Relaxed structures: P4/mmm Ba2Nb5O9(001) on Imma Zn2SnO4(010) [spinel (110)]

6 cells of Ba2Nb5O9(001) on 2 of Zn2SnO4(010), with [110] along [100]; the film is strained by +1.5% and −2.1% in the plane and +0.3% along its normal. The learned potential PET-MAD placed the film on the substrate, for up to three pairs of terminations. DFT then relaxed up to 6 Å on each side of the interface, with the rest of the substrate held and the rest of the film rigid, and the same atoms of each slab alone.

The interface (Ba12Nb30O182Sn32Zn64), relaxed in r2SCAN+rVV10:
320
Lattice="5.9844 0 0 0 17.3192 0 0 0 50.4" pbc="T T F"
O 0.005 2.157 7.315
O 2.995 2.173 7.311
O 0.005 10.817 7.315
O 2.995 10.832 7.311
O 2.994 6.004 7.405
O 0.005 6.984 7.408
O 2.994 14.663 7.405
O 0.005 15.643 7.408
Sn 0.003 0.271 7.553
Sn 2.993 4.059 7.551
Sn 0.003 8.931 7.553
Sn 2.993 12.718 7.551
Zn 1.502 6.497 8.791
Zn 4.493 6.492 8.79
Zn 1.502 15.156 8.791
Zn 4.493 15.152 8.79
O 1.439 0.024 9.029
O 4.549 0.022 9.026
Zn 2.995 1.258 9.044
Zn 0.001 3.07 9.048
O 1.557 4.306 9.026
O 4.429 4.306 9.028
O 1.439 8.683 9.029
O 4.549 8.682 9.026
Zn 2.995 9.918 9.044
Zn 0.001 11.73 9.048
O 1.557 12.965 9.026
O 4.429 12.966 9.028
O 2.991 6.412 10.344
O 5.983 6.577 10.344
O 2.991 15.072 10.344
O 5.983 15.237 10.344
Sn 2.993 4.396 10.568
Sn 0 8.593 10.567
Sn 2.993 13.056 10.568
Sn 0 17.253 10.567
O 0 1.984 10.682
O 2.993 2.345 10.679
O 0 10.644 10.682
O 2.993 11.004 10.679
Zn 1.499 2.163 12.097
Zn 4.491 2.166 12.098
O 1.59 4.351 12.108
O 4.395 4.352 12.108
Zn 0.001 5.582 12.067
Zn 2.993 7.408 12.068
O 1.402 8.638 12.108
O 4.583 8.639 12.107
Zn 1.499 10.823 12.097
Zn 4.491 10.826 12.098
O 1.59 13.01 12.108
O 4.395 13.012 12.108
Zn 0.001 14.241 12.067
Zn 2.993 16.067 12.068
O 1.402 17.297 12.108
O 4.583 17.298 12.107
O 0 2.038 13.55
O 2.992 2.292 13.55
O 0 10.698 13.55
O 2.992 10.951 13.55
Sn 0 0 13.656
Sn 2.992 4.33 13.656
Sn 0 8.66 13.656
Sn 2.992 12.989 13.656
O 2.992 6.368 13.761
O 0 6.622 13.761
O 2.992 15.027 13.761
O 0 15.281 13.761
Zn 2.992 1.222 15.215
Zn 0 3.108 15.215
O 1.593 4.335 15.215
O 4.391 4.335 15.215
Zn 1.496 6.495 15.215
Zn 4.488 6.495 15.215
O 1.399 8.654 15.215
O 4.585 8.654 15.215
Zn 2.992 9.882 15.215
Zn 0 11.768 15.215
O 1.593 12.995 15.215
O 4.391 12.995 15.215
Zn 1.496 15.154 15.215
Zn 4.488 15.154 15.215
O 1.399 17.314 15.215
O 4.585 17.314 15.215
O 2.992 6.368 16.668
O 0 6.622 16.668
O 2.992 15.027 16.668
O 0 15.281 16.668
Sn 0 0 16.774
Sn 2.992 4.33 16.774
Sn 0 8.66 16.774
Sn 2.992 12.989 16.774
O 0 2.038 16.879
O 2.992 2.292 16.879
O 0 10.698 16.879
O 2.992 10.951 16.879
O 1.399 0.006 18.333
O 4.585 0.006 18.333
Zn 1.496 2.165 18.333
Zn 4.488 2.165 18.333
O 1.593 4.324 18.333
O 4.391 4.324 18.333
Zn 0 5.552 18.333
Zn 2.992 7.438 18.333
O 1.399 8.665 18.333
O 4.585 8.665 18.333
Zn 1.496 10.825 18.333
Zn 4.488 10.825 18.333
O 1.593 12.984 18.333
O 4.391 12.984 18.333
Zn 0 14.211 18.333
Zn 2.992 16.097 18.333
O 0 2.038 19.786
O 2.992 2.292 19.786
O 0 10.698 19.786
O 2.992 10.951 19.786
Sn 0 0 19.892
Sn 2.992 4.33 19.892
Sn 0 8.66 19.892
Sn 2.992 12.989 19.892
O 2.992 6.368 19.997
O 0 6.622 19.997
O 2.992 15.027 19.997
O 0 15.281 19.997
Zn 2.992 1.222 21.451
Zn 0 3.108 21.451
O 1.593 4.335 21.451
O 4.391 4.335 21.451
Zn 1.496 6.495 21.451
Zn 4.488 6.495 21.451
O 1.399 8.654 21.451
O 4.585 8.654 21.451
Zn 2.992 9.882 21.451
Zn 0 11.768 21.451
O 1.593 12.995 21.451
O 4.391 12.995 21.451
Zn 1.496 15.154 21.451
Zn 4.488 15.154 21.451
O 1.399 17.314 21.451
O 4.585 17.314 21.451
O 2.992 6.368 22.904
O 0 6.622 22.904
O 2.992 15.027 22.904
O 0 15.281 22.904
Sn 0 0 23.01
Sn 2.992 4.33 23.01
Sn 0 8.66 23.01
Sn 2.992 12.989 23.01
O 0 2.038 23.115
O 2.992 2.292 23.115
O 0 10.698 23.115
O 2.992 10.951 23.115
O 1.399 0.006 24.569
O 4.585 0.006 24.569
Zn 1.496 2.165 24.569
Zn 4.488 2.165 24.569
O 1.593 4.324 24.569
O 4.391 4.324 24.569
Zn 0 5.552 24.569
Zn 2.992 7.438 24.569
O 1.399 8.665 24.569
O 4.585 8.665 24.569
Zn 1.496 10.825 24.569
Zn 4.488 10.825 24.569
O 1.593 12.984 24.569
O 4.391 12.984 24.569
Zn 0 14.211 24.569
Zn 2.992 16.097 24.569
O 5.981 2.033 26.014
O 2.989 2.299 26.014
O 0.003 10.693 26.014
O 2.995 10.958 26.014
Sn 2.994 4.334 26.127
Sn 5.982 8.658 26.128
Sn 2.99 12.993 26.128
Sn 0.003 17.317 26.128
O 2.991 6.373 26.229
O 0.002 6.618 26.23
O 2.995 15.033 26.229
O 5.982 15.277 26.23
Zn 2.992 1.169 27.609
Zn 0.001 3.166 27.608
Zn 1.496 6.496 27.637
Zn 2.993 9.828 27.609
Zn 0.001 11.825 27.608
Zn 4.489 15.156 27.637
O 1.606 4.37 27.706
O 4.387 4.387 27.679
Zn 4.489 6.494 27.655
O 1.386 8.623 27.709
O 4.588 8.601 27.679
O 1.598 13.048 27.679
O 4.38 13.03 27.705
Zn 1.496 15.153 27.654
O 1.398 17.261 27.678
O 4.599 17.283 27.709
O 0.094 2.038 29.221
O 3.074 2.296 29.222
O 2.95 6.377 29.164
O 0.043 6.619 29.171
O 5.893 10.697 29.221
O 2.911 10.955 29.223
O 3.034 15.036 29.164
O 5.944 15.278 29.17
Sn 2.991 4.349 29.3
Sn 5.98 8.645 29.3
Sn 2.996 13.009 29.3
Sn 0.007 17.305 29.3
Zn 2.932 7.779 30.439
Zn 3.055 16.439 30.44
Zn 1.644 1.995 30.549
Zn 4.637 2.342 30.527
Zn 0.048 5.228 30.464
Zn 4.341 10.655 30.549
Zn 1.348 11.003 30.528
Zn 5.939 13.888 30.463
O 1.463 0.09 30.666
O 4.536 0.328 30.745
O 1.537 4.015 30.745
O 4.448 4.24 30.661
O 4.524 8.75 30.668
O 1.451 8.988 30.745
O 4.45 12.675 30.745
O 1.539 12.9 30.662
O 0.018 2.2 32.759
O 3.005 2.179 32.759
O 0.046 5.143 32.836
O 2.95 7.907 32.85
O 2.985 10.839 32.759
O 5.971 10.86 32.759
O 5.944 13.803 32.836
O 3.039 16.567 32.85
Nb 4.539 0.67 32.908
Nb 1.549 3.714 32.906
O 2.996 5.126 32.912
Nb 4.49 6.529 32.945
O 0.001 7.924 32.919
Nb 1.451 9.33 32.907
Nb 4.441 12.373 32.906
O 2.994 13.786 32.912
Nb 1.5 15.189 32.945
O 0.004 16.584 32.919
Nb 0.012 2.195 34.848
Nb 3.005 2.194 34.849
Nb 2.986 10.855 34.849
Nb 5.977 10.856 34.847
O 1.509 0.757 34.948
O 4.502 3.633 34.944
Nb 0.007 5.083 34.914
Nb 3.005 5.082 34.946
Nb 2.99 7.967 34.922
O 4.481 9.417 34.948
O 1.488 12.293 34.944
Nb 2.987 13.74 34.946
Nb 5.981 13.742 34.914
Nb 3.001 16.627 34.922
O 1.499 6.524 35.008
Nb 5.978 7.968 34.951
O 4.491 15.184 35.008
Nb 0.011 16.628 34.951
Nb 4.494 0.765 36.919
Nb 1.502 3.626 36.917
Nb 4.491 6.524 36.946
Nb 1.495 9.425 36.919
Nb 4.488 12.285 36.916
Nb 1.498 15.183 36.946
O 0.006 2.196 37.012
O 2.999 2.195 37.012
O 2.991 10.855 37.012
O 5.984 10.856 37.011
O 0.005 5.075 37.051
O 2.998 5.074 37.078
O 0 7.974 37.082
O 2.993 7.974 37.058
O 0 13.734 37.051
O 2.992 13.734 37.078
O 0.006 16.635 37.082
O 2.997 16.633 37.057
Ba 1.503 0.753 38.932
Ba 4.495 3.64 38.932
Ba 1.503 6.526 38.932
Ba 4.495 9.413 38.932
Ba 1.503 12.299 38.932
Ba 4.495 15.186 38.932
O 4.487 0.75 39.079
O 1.495 3.636 39.079
O 4.487 6.523 39.079
O 1.495 9.409 39.079
O 4.487 12.296 39.079
O 1.495 15.182 39.079
Nb 4.491 0.752 41.056
O 0.001 2.193 41.073
O 2.996 2.197 41.073
Nb 1.499 3.639 41.056
O 0.004 5.083 41.073
O 2.993 5.08 41.073
Nb 4.491 6.526 41.056
O 0.001 7.967 41.073
O 2.996 7.97 41.073
Nb 1.499 9.412 41.056
O 0.004 10.856 41.073
O 2.993 10.853 41.073
Nb 4.491 12.299 41.056
O 0.001 13.74 41.073
O 2.996 13.743 41.073
Nb 1.499 15.185 41.056
O 0.004 16.629 41.073
O 2.993 16.626 41.073
Ba 1.509 0.754 42.913
Ba 4.501 3.641 42.913
Ba 1.509 6.527 42.913
Ba 4.501 9.414 42.913
Ba 1.509 12.301 42.913
Ba 4.501 15.187 42.913
O 4.481 0.747 43.038
O 1.489 3.633 43.038
O 4.481 6.52 43.038
O 1.489 9.406 43.038
O 4.481 12.293 43.038
O 1.489 15.179 43.038
